Relaxed structures from a DFT study of these cases:
- interstitial Si in Rh2Si (Pnma)
- Rh vacancy in Rh2Si (Pnma)
- Rh on Si's site in Rh2Si (Pnma)
- Si on Rh's site in Rh2Si (Pnma)
- interstitial Rh in Rh2Si (Pnma)
- Si vacancy in Rh2Si (Pnma)

They can include metastable forms and reference structures, such as a clean host or a free molecule. Learned potentials proposed many of the starting structures, and made any amorphous part.

A periodic cell (Rh127Si64), relaxed in r2SCAN:
191
Lattice="0 0 -14.7212 -10.9203 -7.8517 -7.3606 -10.9203 7.8517 7.3606" pbc="T T T"
Rh -11.069 -6.87 -20.656
Si -12.431 -4.912 -19.19
Si -6.964 -4.88 -19.163
Rh -10.055 -4.907 -18.919
Rh -11.795 -6.873 -17.897
Rh -13.517 -4.912 -16.967
Rh -8.048 -4.894 -16.957
Rh -10.782 -4.91 -16.171
Si -12.143 -6.869 -15.509
Si -17.594 -2.949 -15.496
Si -12.144 -2.944 -15.502
Si -6.692 -2.942 -15.514
Rh -14.52 -2.946 -15.24
Rh -9.072 -2.944 -15.235
Rh -7.324 -0.981 -14.28
Rh -12.782 -4.904 -14.209
Rh -7.334 -4.905 -14.204
Rh -18.236 -0.981 -14.201
Rh -12.792 -0.981 -14.202
Rh -1.877 -0.981 -14.222
Si -9.709 -4.91 -13.947
Si -15.166 -0.981 -13.941
Si -9.699 -0.981 -13.939
Si -4.256 -0.981 -13.931
Rh -11.059 -6.868 -13.283
Rh -16.517 -2.946 -13.274
Rh -11.067 -2.941 -13.276
Rh -5.616 -2.916 -13.307
Rh -16.517 0.983 -13.274
Rh -11.067 0.978 -13.276
Rh -5.616 0.954 -13.307
Rh -13.79 -2.943 -12.477
Rh -8.324 -2.932 -12.495
Rh -19.25 0.983 -12.482
Rh -13.79 0.98 -12.477
Rh -8.324 0.969 -12.495
Rh -2.885 0.974 -12.5
Si -12.421 -4.901 -11.823
Si -6.978 -4.905 -11.819
Si -17.891 -0.981 -11.819
Si -12.423 -0.981 -11.819
Si -6.974 -0.981 -11.842
Si -1.515 -0.981 -11.834
Si -12.421 2.938 -11.823
Si -6.978 2.942 -11.819
Rh -10.042 -4.899 -11.559
Rh -15.517 -0.981 -11.554
Rh -10.048 -0.981 -11.555
Rh -15.507 2.948 -11.555
Rh -10.042 2.936 -11.559
Rh -4.604 2.938 -11.57
Rh -4.605 -0.981 -11.547
Rh -11.774 -6.862 -10.528
Rh -17.251 -2.952 -10.525
Rh -11.782 -2.947 -10.517
Rh -6.336 -2.942 -10.523
Rh -17.251 0.989 -10.525
Rh -11.782 0.984 -10.517
Rh -6.336 0.979 -10.523
Si -14.875 -2.946 -10.258
Si -9.404 -2.943 -10.255
Si -20.337 0.982 -10.265
Si -14.875 0.983 -10.258
Si -9.404 0.98 -10.255
Si -3.956 0.982 -10.268
Rh -13.511 -4.92 -9.594
Rh -8.05 -4.907 -9.591
Rh -18.972 -0.981 -9.606
Rh -13.507 -0.981 -9.599
Rh -8.048 -0.981 -9.594
Rh -2.593 -0.981 -9.603
Rh -8.05 2.944 -9.591
Rh -13.511 2.957 -9.594
Rh -10.78 -4.912 -8.793
Rh -16.242 -0.981 -8.804
Rh -10.775 -0.981 -8.794
Rh -5.325 -0.981 -8.797
Rh -16.241 2.94 -8.798
Rh -10.78 2.949 -8.793
Rh -5.322 2.94 -8.803
Si -12.182 -6.875 -8.156
Si -12.182 4.912 -8.156
Si -17.605 -2.946 -8.143
Si -12.141 -2.944 -8.138
Si -6.674 -2.944 -8.129
Si -17.605 0.983 -8.143
Si -12.141 0.981 -8.138
Si -6.674 0.981 -8.129
Rh -14.515 -2.943 -7.88
Rh -9.049 -2.943 -7.868
Rh -19.979 0.979 -7.884
Rh -14.515 0.98 -7.88
Rh -9.049 0.98 -7.868
Rh -3.596 0.98 -7.88
Rh -9.047 4.908 -7.877
Rh -14.568 4.953 -7.899
Rh -12.792 -4.907 -6.846
Rh -7.321 -4.905 -6.829
Rh -18.247 -0.981 -6.847
Rh -12.787 -0.981 -6.841
Rh -7.313 -0.981 -6.829
Rh -1.86 -0.981 -6.85
Rh -12.792 2.944 -6.846
Rh -7.321 2.942 -6.829
Si -9.693 -4.909 -6.577
Si -15.164 -0.981 -6.584
Si -9.691 -0.981 -6.57
Si -4.236 -0.981 -6.568
Si -9.693 2.946 -6.577
Si -4.239 2.941 -6.58
Si -15.166 2.958 -6.592
Si -9.694 6.87 -6.582
Rh -16.524 -2.949 -5.925
Rh -11.061 -2.948 -5.922
Rh -5.592 -2.938 -5.903
Rh -16.524 0.986 -5.925
Rh -11.061 0.985 -5.922
Rh -5.592 0.975 -5.903
Rh -11.069 4.907 -5.935
Rh -13.799 -2.95 -5.125
Rh -8.317 -2.924 -5.095
Rh -19.251 0.98 -5.124
Rh -13.799 0.987 -5.125
Rh -8.317 0.962 -5.095
Rh -2.858 0.983 -5.13
Rh -13.805 4.915 -5.139
Rh -8.33 4.906 -5.121
Si -17.891 -0.981 -4.463
Si -12.446 -0.981 -4.46
Si -1.501 -0.981 -4.468
Si -12.431 2.949 -4.469
Si -6.931 -0.981 -4.429
Si -6.964 2.917 -4.442
Rh -15.517 -0.981 -4.201
Rh -10.076 -0.981 -4.198
Rh -4.562 -0.981 -4.185
Rh -10.055 2.944 -4.198
Rh -4.586 2.941 -4.195
Rh -15.525 2.951 -4.209
Rh -10.06 6.87 -4.207
Rh -17.248 -2.947 -3.163
Rh -11.796 -2.948 -3.167
Rh -17.248 0.984 -3.163
Rh -11.796 0.985 -3.167
Rh -11.795 4.91 -3.176
Rh -6.283 -2.942 -3.127
Rh -6.283 0.979 -3.127
Si -14.874 -2.949 -2.905
Si -9.422 -2.939 -2.898
Si -20.325 0.982 -2.899
Si -14.874 0.986 -2.905
Si -9.422 0.976 -2.898
Si -3.92 0.969 -2.915
Si -14.877 4.907 -2.907
Si -9.416 4.907 -2.905
Rh -2.566 -0.981 -2.262
Rh -18.969 -0.981 -2.238
Rh -13.516 -0.981 -2.238
Rh -8.038 -0.981 -2.234
Rh -13.517 2.949 -2.245
Rh -8.048 2.931 -2.236
Rh -10.783 6.87 -1.451
Rh -16.241 -0.981 -1.445
Rh -10.792 -0.981 -1.44
Rh -16.242 2.949 -1.442
Rh -10.782 2.947 -1.45
Rh -5.321 2.948 -1.437
Si -17.594 0.986 -0.775
Si -12.144 0.981 -0.781
Si -6.692 0.979 -0.793
Si -12.143 4.907 -0.788
Rh -3.648 0.936 -0.538
Rh -19.967 0.98 -0.516
Rh -14.52 0.983 -0.518
Rh -9.072 0.981 -0.514
Rh -14.517 4.908 -0.519
Rh -9.059 4.91 -0.524
Rh -12.782 2.941 0.512
Rh -7.334 2.942 0.517
Si -15.159 2.947 0.781
Si -9.709 2.947 0.774
Si -4.246 2.93 0.769
Si -9.704 6.87 0.775
Rh -11.059 4.905 1.439
Rh -13.779 4.906 2.231
Rh -8.33 4.908 2.237
Rh -10.051 6.87 3.16
Rh -11.774 4.899 4.193
Si -14.84 4.92 4.445
Si -9.405 4.906 4.461
Rh -10.775 6.87 5.924

A periodic cell (Rh127Si64), relaxed in r2SCAN:
191
Lattice="0 0 -14.7212 -10.9203 -7.8517 -7.3606 -10.9203 7.8517 7.3606" pbc="T T T"
Rh -11.037 -6.847 -20.643
Si -12.43 -4.911 -19.183
Si -6.96 -4.907 -19.177
Rh -10.049 -4.902 -18.907
Rh -11.792 -6.875 -17.892
Rh -13.515 -4.913 -16.963
Rh -8.047 -4.898 -16.948
Rh -10.796 -4.919 -16.164
Si -12.147 -6.878 -15.501
Si -17.591 -2.944 -15.5
Si -12.142 -2.944 -15.496
Si -6.763 -2.944 -15.519
Rh -14.517 -2.944 -15.241
Rh -9.109 -2.944 -15.23
Rh -12.79 -4.911 -14.199
Rh -7.365 -4.911 -14.198
Rh -18.232 -0.978 -14.2
Rh -12.79 -0.977 -14.199
Rh -7.365 -0.978 -14.198
Rh -1.825 -0.997 -14.219
Si -4.156 -1.06 -13.966
Si -9.73 -4.916 -13.936
Si -15.166 -0.981 -13.943
Si -9.73 -0.973 -13.936
Rh -5.538 -2.944 -13.41
Rh -11.068 -6.877 -13.275
Rh -16.518 -2.944 -13.272
Rh -11.081 -2.944 -13.265
Rh -16.515 0.99 -13.272
Rh -11.068 0.989 -13.275
Rh -5.591 0.96 -13.298
Rh -13.797 -2.944 -12.479
Rh -8.345 -2.944 -12.477
Rh -19.244 0.989 -12.478
Rh -13.792 0.987 -12.478
Rh -8.336 0.988 -12.476
Rh -2.863 0.962 -12.5
Si -12.441 -4.913 -11.81
Si -6.968 -4.908 -11.832
Si -17.887 -0.97 -11.81
Si -12.441 -0.976 -11.81
Si -6.968 -0.981 -11.832
Si -1.514 -0.991 -11.828
Si -12.455 2.949 -11.795
Si -6.961 2.941 -11.826
Rh -10.065 -4.912 -11.552
Rh -15.513 -0.974 -11.553
Rh -10.065 -0.976 -11.552
Rh -4.595 -0.992 -11.587
Rh -10.066 2.949 -11.556
Rh -4.586 2.935 -11.571
Rh -15.499 2.948 -11.536
Rh -6.317 -2.944 -10.555
Rh -11.798 -6.887 -10.512
Rh -17.243 -2.944 -10.517
Rh -11.794 -2.944 -10.515
Rh -17.243 0.988 -10.509
Rh -11.798 0.999 -10.512
Rh -6.319 0.976 -10.532
Si -14.871 -2.944 -10.259
Si -9.416 -2.944 -10.261
Si -20.336 0.981 -10.26
Si -14.868 0.998 -10.253
Si -9.421 0.988 -10.256
Si -3.946 0.969 -10.276
Rh -13.515 -4.915 -9.593
Rh -8.045 -4.903 -9.609
Rh -18.97 -0.978 -9.599
Rh -13.515 -0.974 -9.593
Rh -8.045 -0.986 -9.609
Rh -2.593 -0.987 -9.607
Rh -8.046 2.943 -9.605
Rh -13.542 3.043 -9.538
Rh -10.774 -4.906 -8.798
Rh -16.238 -0.966 -8.795
Rh -10.774 -0.983 -8.798
Rh -5.317 -0.984 -8.816
Rh -5.319 2.944 -8.81
Rh -10.776 2.951 -8.798
Rh -16.216 3.029 -8.728
Si -6.674 -2.944 -8.166
Si -12.255 4.907 -8.156
Si -12.126 -6.867 -8.133
Si -17.595 -2.944 -8.137
Si -12.143 -2.944 -8.135
Si -17.598 1.007 -8.139
Si -12.126 0.978 -8.133
Si -6.67 0.978 -8.143
Rh -14.521 -2.944 -7.879
Rh -9.047 -2.944 -7.879
Rh -19.985 0.973 -7.878
Rh -14.502 1.014 -7.888
Rh -9.045 0.98 -7.881
Rh -3.601 0.979 -7.882
Rh -9.042 4.907 -7.877
Rh -12.745 2.96 -6.858
Rh -12.789 -4.909 -6.844
Rh -7.313 -4.902 -6.846
Rh -18.242 -0.975 -6.844
Rh -12.789 -0.98 -6.844
Rh -7.313 -0.987 -6.846
Rh -1.871 -0.985 -6.839
Rh -7.312 2.941 -6.839
Si -9.685 -4.902 -6.576
Si -15.161 -0.967 -6.59
Si -9.685 -0.987 -6.576
Si -4.246 -0.983 -6.577
Si -9.689 2.945 -6.585
Si -4.246 2.944 -6.582
Si -15.076 3.023 -6.606
Si -9.689 6.869 -6.585
Rh -16.519 -2.944 -5.921
Rh -11.056 -2.944 -5.919
Rh -5.592 -2.944 -5.918
Rh -16.511 1.003 -5.937
Rh -11.037 0.958 -5.922
Rh -5.594 0.973 -5.912
Rh -11.058 4.907 -5.928
Rh -13.817 4.907 -5.19
Rh -13.79 -2.944 -5.126
Rh -8.318 -2.944 -5.114
Rh -19.257 0.975 -5.115
Rh -13.784 1.001 -5.14
Rh -8.324 0.974 -5.117
Rh -2.872 0.976 -5.117
Rh -8.325 4.907 -5.12
Si -17.882 -0.978 -4.466
Si -12.43 -0.978 -4.462
Si -6.96 -0.981 -4.455
Si -12.434 2.954 -4.468
Si -1.535 -0.986 -4.435
Si -6.966 2.933 -4.45
Rh -15.507 -0.973 -4.21
Rh -10.049 -0.987 -4.186
Rh -4.579 -0.985 -4.175
Rh -10.056 2.945 -4.203
Rh -4.593 2.937 -4.193
Rh -15.515 2.955 -4.226
Rh -10.056 6.87 -4.203
Rh -17.239 -2.944 -3.17
Rh -11.794 -2.944 -3.162
Rh -6.313 -2.944 -3.161
Rh -17.239 0.987 -3.172
Rh -11.792 0.986 -3.171
Rh -11.792 4.907 -3.186
Rh -6.322 0.975 -3.148
Si -14.866 -2.944 -2.909
Si -9.417 -2.944 -2.899
Si -20.341 0.974 -2.896
Si -14.867 0.994 -2.915
Si -9.415 0.982 -2.899
Si -3.948 0.965 -2.893
Si -14.857 4.907 -2.93
Si -9.413 4.907 -2.903
Rh -2.621 -1.08 -2.178
Rh -18.966 -0.981 -2.244
Rh -13.515 -0.975 -2.242
Rh -8.047 -0.991 -2.226
Rh -13.513 2.95 -2.246
Rh -8.05 2.941 -2.238
Rh -16.237 2.946 -1.456
Rh -5.295 -1.066 -1.368
Rh -16.24 -0.981 -1.449
Rh -10.796 -0.97 -1.443
Rh -5.317 2.929 -1.434
Rh -10.785 2.952 -1.445
Rh -10.785 6.863 -1.445
Si -17.59 0.985 -0.782
Si -12.147 0.989 -0.78
Si -6.678 0.956 -0.779
Si -12.15 4.907 -0.789
Rh -3.581 0.949 -0.527
Rh -19.965 0.983 -0.52
Rh -14.522 0.984 -0.521
Rh -9.065 0.989 -0.518
Rh -14.523 4.907 -0.524
Rh -9.051 4.907 -0.519
Rh -12.791 2.948 0.522
Rh -7.322 2.938 0.517
Si -15.166 2.946 0.784
Si -9.7 2.949 0.781
Si -4.24 2.93 0.77
Si -9.7 6.866 0.781
Rh -11.063 4.907 1.438
Rh -13.787 4.907 2.245
Rh -8.333 4.907 2.24
Rh -10.066 6.865 3.165
Rh -11.789 4.907 4.203
Si -14.877 4.907 4.513
Si -9.412 4.907 4.467
Rh -10.776 6.863 5.923

A periodic cell (Rh127Si65), relaxed in r2SCAN:
192
Lattice="0 0 -14.7212 -10.9203 -7.8517 -7.3606 -10.9203 7.8517 7.3606" pbc="T T T"
Rh -11.081 -6.876 -20.655
Si -12.425 -4.912 -19.199
Si -6.948 -4.874 -19.165
Rh -10.054 -4.91 -18.92
Rh -11.79 -6.871 -17.905
Rh -13.514 -4.906 -16.979
Rh -8.016 -4.842 -16.98
Rh -10.772 -4.9 -16.184
Si -12.137 -6.861 -15.527
Si -17.597 -2.95 -15.492
Si -12.141 -2.933 -15.506
Si -6.716 -3.012 -15.443
Rh -14.519 -2.943 -15.24
Rh -9.074 -2.94 -15.227
Rh -7.296 -0.981 -14.275
Rh -12.77 -4.894 -14.227
Rh -7.351 -4.931 -14.178
Rh -18.234 -0.981 -14.201
Rh -12.793 -0.981 -14.199
Rh -1.886 -0.981 -14.224
Si -9.722 -4.909 -13.949
Si -15.165 -0.981 -13.94
Si -9.683 -0.981 -13.928
Si -4.23 -0.981 -13.802
Rh -11.054 -6.868 -13.299
Rh -16.516 -2.945 -13.276
Rh -11.066 -2.936 -13.271
Rh -5.627 -2.937 -13.267
Rh -16.516 0.982 -13.276
Rh -11.066 0.973 -13.271
Rh -5.627 0.974 -13.267
Rh -13.788 -2.945 -12.473
Rh -8.336 -2.935 -12.486
Rh -19.251 0.982 -12.484
Rh -13.788 0.983 -12.473
Rh -8.336 0.972 -12.486
Rh -2.909 0.971 -12.493
Si -12.415 -4.888 -11.834
Si -6.992 -4.916 -11.802
Si -17.889 -0.981 -11.821
Si -12.427 -0.981 -11.814
Si -7.007 -0.981 -11.827
Si -1.503 -0.981 -11.848
Si -12.415 2.925 -11.834
Si -6.992 2.953 -11.802
Rh -10.045 -4.906 -11.555
Rh -15.516 -0.981 -11.554
Rh -10.045 2.943 -11.555
Rh -4.614 2.948 -11.562
Rh -15.512 2.95 -11.557
Rh -10.051 -0.981 -11.547
Rh -4.639 -0.981 -11.502
Rh -11.809 -6.857 -10.545
Rh -17.256 -2.955 -10.53
Rh -6.353 -2.951 -10.511
Rh -11.776 -2.944 -10.51
Rh -17.256 0.993 -10.53
Rh -11.776 0.981 -10.51
Rh -6.353 0.988 -10.511
Si -14.881 -2.938 -10.252
Si -20.327 0.991 -10.269
Si -14.881 0.975 -10.252
Si -3.965 0.992 -10.274
Si -9.405 -2.949 -10.242
Si -9.405 0.986 -10.242
Rh -13.512 -4.89 -9.577
Rh -8.059 -4.918 -9.582
Rh -18.968 -0.981 -9.609
Rh -13.505 -0.981 -9.593
Rh -8.06 -0.981 -9.586
Rh -2.588 -0.981 -9.621
Rh -13.512 2.928 -9.577
Rh -8.059 2.955 -9.582
Rh -10.785 -4.921 -8.787
Rh -16.241 -0.981 -8.803
Rh -10.776 -0.981 -8.787
Rh -5.338 -0.981 -8.8
Rh -16.246 2.895 -8.78
Rh -5.326 2.946 -8.802
Rh -10.785 2.958 -8.787
Si -12.212 -6.882 -8.162
Si -12.212 4.919 -8.162
Si -12.134 -2.95 -8.125
Si -17.609 -2.936 -8.142
Si -6.684 -2.945 -8.121
Si -17.609 0.973 -8.142
Si -12.134 0.987 -8.125
Si -6.684 0.982 -8.121
Rh -14.69 5.036 -7.951
Rh -14.506 -2.936 -7.868
Rh -9.056 -2.947 -7.855
Rh -19.977 0.983 -7.899
Rh -14.506 0.973 -7.868
Rh -9.056 0.984 -7.855
Rh -3.592 0.991 -7.903
Rh -9.047 4.911 -7.868
Rh -12.812 -4.936 -6.851
Rh -1.847 -0.981 -6.889
Rh -12.812 2.973 -6.851
Rh -7.32 -4.903 -6.823
Rh -18.249 -0.981 -6.846
Rh -12.777 -0.981 -6.833
Rh -7.333 -0.981 -6.833
Rh -7.32 2.94 -6.823
Si -9.691 -4.916 -6.575
Si -15.161 -0.981 -6.579
Si -9.705 -0.981 -6.565
Si -4.229 -0.981 -6.644
Si -4.234 2.945 -6.585
Si -15.169 2.967 -6.586
Si -9.691 2.953 -6.575
Si -9.695 6.87 -6.58
Rh -11.058 -2.961 -5.92
Rh -16.524 -2.941 -5.92
Rh -5.589 -2.931 -5.912
Rh -16.524 0.978 -5.92
Rh -11.058 0.998 -5.92
Rh -5.589 0.968 -5.912
Rh -11.081 4.913 -5.934
Rh -2.842 0.991 -5.204
Rh -13.799 -2.955 -5.126
Rh -19.259 0.962 -5.109
Rh -13.799 0.993 -5.126
Rh -13.829 4.918 -5.133
Rh -8.331 4.907 -5.123
Rh -8.276 -2.932 -5.038
Rh -8.276 0.969 -5.038
Si -17.886 -0.981 -4.461
Si -12.448 -0.981 -4.46
Si -6.914 -0.981 -4.478
Si -1.487 -0.981 -4.513
Si -12.425 2.949 -4.478
Si -6.948 2.911 -4.444
Rh -15.511 -0.981 -4.196
Rh -10.077 -0.981 -4.2
Rh -4.507 -0.981 -4.236
Rh -15.535 2.941 -4.202
Rh -10.054 2.947 -4.199
Rh -4.591 2.939 -4.197
Rh -10.053 6.87 -4.206
Rh -17.25 -2.94 -3.157
Rh -11.801 -2.945 -3.172
Rh -17.25 0.977 -3.157
Rh -11.801 0.982 -3.172
Rh -11.79 4.908 -3.184
Rh -6.141 -2.84 -3.016
Rh -6.141 0.877 -3.016
Si -3.744 1.043 -3.018
Si -14.875 -2.945 -2.901
Si -9.439 -2.928 -2.885
Si -20.35 0.976 -2.888
Si -14.875 0.982 -2.901
Si -9.439 0.965 -2.885
Si -14.885 4.896 -2.913
Si -9.406 4.898 -2.908
Rh -2.546 -0.981 -2.269
Rh -13.514 2.943 -2.258
Rh -8.016 2.879 -2.259
Rh -18.975 -0.981 -2.235
Rh -13.512 -0.981 -2.236
Rh -8.024 -0.981 -2.248
Si -4.986 -0.981 -1.791
Rh -10.772 2.938 -1.462
Rh -10.774 6.87 -1.467
Rh -16.241 -0.981 -1.442
Rh -10.782 -0.981 -1.441
Rh -16.246 2.943 -1.441
Rh -5.326 2.993 -1.419
Si -17.597 0.987 -0.771
Si -12.141 0.97 -0.785
Si -12.137 4.898 -0.806
Si -6.716 1.049 -0.722
Rh -3.77 0.853 -0.591
Rh -19.967 0.978 -0.508
Rh -14.519 0.98 -0.519
Rh -9.074 0.977 -0.505
Rh -14.513 4.898 -0.543
Rh -9.057 4.906 -0.538
Rh -12.77 2.931 0.495
Rh -7.351 2.968 0.544
Si -15.154 2.943 0.775
Si -9.722 2.946 0.772
Si -4.248 2.922 0.774
Si -9.7 6.87 0.765
Rh -11.054 4.905 1.422
Rh -13.762 4.897 2.157
Rh -8.339 4.926 2.251
Rh -10.066 6.87 3.161
Rh -11.809 4.894 4.176
Si -14.665 4.846 4.343
Si -9.43 4.913 4.473
Rh -10.771 6.87 5.926

A periodic cell (Rh127Si65), relaxed in r2SCAN:
192
Lattice="0 0 -14.7212 -10.9203 -7.8517 -7.3606 -10.9203 7.8517 7.3606" pbc="T T T"
Rh -11.068 -6.905 -20.666
Si -12.428 -4.909 -19.185
Si -6.97 -4.915 -19.18
Rh -10.052 -4.909 -18.917
Rh -11.798 -6.876 -17.905
Rh -13.514 -4.914 -16.968
Rh -8.038 -4.893 -16.945
Rh -10.798 -4.926 -16.17
Si -6.851 -2.944 -15.571
Si -12.15 -6.874 -15.515
Si -17.593 -2.944 -15.504
Si -12.139 -2.944 -15.498
Rh -14.514 -2.944 -15.242
Rh -9.147 -2.944 -15.229
Rh -1.908 -1.105 -14.27
Rh -12.788 -4.91 -14.202
Rh -7.348 -4.914 -14.21
Rh -18.223 -0.992 -14.199
Rh -12.788 -0.979 -14.202
Rh -7.348 -0.975 -14.21
Si -9.723 -4.916 -13.934
Si -15.16 -0.979 -13.942
Si -9.723 -0.973 -13.934
Si -4.233 -0.85 -13.843
Rh -5.381 -2.944 -13.603
Rh -11.065 -6.872 -13.28
Rh -16.507 -2.944 -13.269
Rh -11.088 -2.944 -13.259
Rh -16.518 0.98 -13.28
Rh -11.065 0.984 -13.28
Rh -5.629 1.019 -13.281
Rh -13.794 -2.944 -12.476
Rh -8.349 -2.944 -12.489
Rh -2.881 0.934 -12.493
Rh -19.238 0.984 -12.468
Rh -13.787 0.989 -12.49
Rh -8.341 0.98 -12.489
Si -1.487 -0.998 -11.851
Si -12.437 -4.908 -11.814
Si -7.016 -4.906 -11.822
Si -17.871 -0.953 -11.803
Si -12.437 -0.981 -11.814
Si -7.016 -0.983 -11.822
Si -6.973 2.945 -11.822
Si -12.413 2.953 -11.828
Rh -10.061 -4.911 -11.55
Rh -15.506 -0.968 -11.552
Rh -10.061 -0.978 -11.55
Rh -4.656 -1.006 -11.553
Rh -15.51 2.94 -11.568
Rh -10.036 2.94 -11.565
Rh -4.59 2.934 -11.561
Rh -11.804 -6.888 -10.526
Rh -17.244 -2.944 -10.521
Rh -11.784 -2.944 -10.509
Rh -6.371 -2.944 -10.542
Rh -17.21 1.009 -10.482
Rh -11.804 0.999 -10.526
Rh -6.342 0.982 -10.519
Si -14.873 -2.944 -10.258
Si -9.41 -2.944 -10.263
Si -20.345 0.986 -10.254
Si -14.837 1.013 -10.268
Si -9.414 0.98 -10.256
Si -3.963 0.956 -10.275
Rh -13.512 -4.911 -9.598
Rh -8.058 -4.904 -9.589
Rh -18.957 -0.966 -9.599
Rh -13.512 -0.978 -9.598
Rh -8.058 -0.985 -9.589
Rh -2.593 -0.994 -9.623
Rh -8.042 2.952 -9.592
Rh -13.528 3.06 -9.592
Rh -10.784 -4.92 -8.795
Rh -16.236 -0.977 -8.791
Rh -10.784 -0.969 -8.795
Rh -5.327 -0.99 -8.8
Rh -10.752 2.882 -8.807
Rh -5.314 2.945 -8.809
Rh -16.13 3.161 -8.697
Si -6.697 -2.944 -8.158
Si -11.8 4.907 -8.153
Si -12.159 -6.888 -8.136
Si -17.594 -2.944 -8.14
Si -12.138 -2.944 -8.128
Si -17.601 1.003 -8.142
Si -12.159 1 -8.136
Si -6.664 0.981 -8.135
Rh -14.51 -2.944 -7.88
Rh -9.07 -2.944 -7.874
Rh -19.984 0.98 -7.881
Rh -14.516 1.009 -7.903
Rh -9.029 0.972 -7.87
Rh -3.597 0.98 -7.889
Rh -9.083 4.907 -7.867
Si -14.362 4.907 -7.771
Rh -1.859 -0.981 -6.856
Rh -12.829 3.068 -6.909
Rh -12.789 -4.921 -6.836
Rh -7.327 -4.903 -6.839
Rh -18.259 -0.987 -6.85
Rh -12.789 -0.968 -6.836
Rh -7.327 -0.985 -6.839
Rh -7.303 2.955 -6.838
Si -9.706 -4.915 -6.576
Si -15.153 -0.979 -6.586
Si -9.706 -0.974 -6.576
Si -4.235 -0.979 -6.583
Si -9.658 2.936 -6.564
Si -4.24 2.942 -6.581
Si -9.658 6.878 -6.564
Si -15.153 2.813 -6.483
Rh -16.517 -2.944 -5.924
Rh -11.067 -2.944 -5.915
Rh -5.596 -2.944 -5.939
Rh -16.55 0.944 -5.92
Rh -11.068 1.016 -5.945
Rh -5.598 0.983 -5.92
Rh -11.049 4.907 -5.877
Rh -13.792 -2.944 -5.122
Rh -8.334 -2.944 -5.132
Rh -19.261 0.983 -5.128
Rh -13.801 1.029 -5.132
Rh -8.318 0.979 -5.108
Rh -2.867 0.974 -5.13
Rh -13.784 4.907 -5.084
Rh -8.311 4.907 -5.119
Si -17.893 -0.982 -4.461
Si -12.428 -0.979 -4.464
Si -6.97 -0.973 -4.459
Si -1.493 -0.99 -4.467
Si -12.408 2.961 -4.491
Si -6.951 2.916 -4.442
Rh -15.51 -0.971 -4.2
Rh -10.052 -0.98 -4.196
Rh -4.59 -0.977 -4.207
Rh -10.038 2.941 -4.191
Rh -4.585 2.93 -4.191
Rh -15.576 2.969 -4.193
Rh -10.038 6.874 -4.191
Rh -17.242 -2.944 -3.172
Rh -11.79 -2.944 -3.159
Rh -6.345 -2.944 -3.207
Rh -17.262 0.981 -3.159
Rh -11.798 0.987 -3.184
Rh -6.289 0.954 -3.121
Rh -11.753 4.907 -3.147
Si -14.868 -2.944 -2.905
Si -9.414 -2.944 -2.919
Si -20.335 0.983 -2.895
Si -14.883 1.007 -2.915
Si -9.424 0.977 -2.894
Si -3.916 0.95 -2.907
Si -14.918 4.907 -2.882
Si -9.381 4.907 -2.911
Rh -13.513 2.957 -2.263
Rh -2.608 -1.097 -2.232
Rh -18.962 -0.989 -2.231
Rh -13.514 -0.975 -2.247
Rh -8.038 -0.996 -2.224
Rh -8.037 2.929 -2.238
Rh -10.778 2.936 -1.451
Rh -10.778 6.878 -1.451
Rh -16.235 -0.982 -1.448
Rh -10.798 -0.963 -1.449
Rh -5.316 2.94 -1.43
Rh -16.247 2.953 -1.439
Rh -5.21 -1.198 -1.336
Si -17.584 0.982 -0.774
Si -12.15 0.985 -0.793
Si -6.681 0.96 -0.782
Si -12.143 4.907 -0.786
Rh -19.949 0.991 -0.51
Rh -14.518 0.983 -0.529
Rh -9.064 0.983 -0.52
Rh -3.596 0.953 -0.542
Rh -14.512 4.907 -0.518
Rh -9.054 4.907 -0.535
Rh -12.78 2.943 0.504
Rh -7.339 2.95 0.511
Si -15.155 2.942 0.778
Si -9.708 2.947 0.769
Si -4.233 2.941 0.775
Si -9.708 6.868 0.769
Rh -11.053 4.907 1.428
Rh -13.77 4.907 2.223
Rh -8.326 4.907 2.222
Rh -10.036 6.875 3.156
Rh -11.738 4.907 4.182
Si -14.897 4.907 4.375
Si -9.368 4.907 4.442
Rh -10.752 6.932 5.914
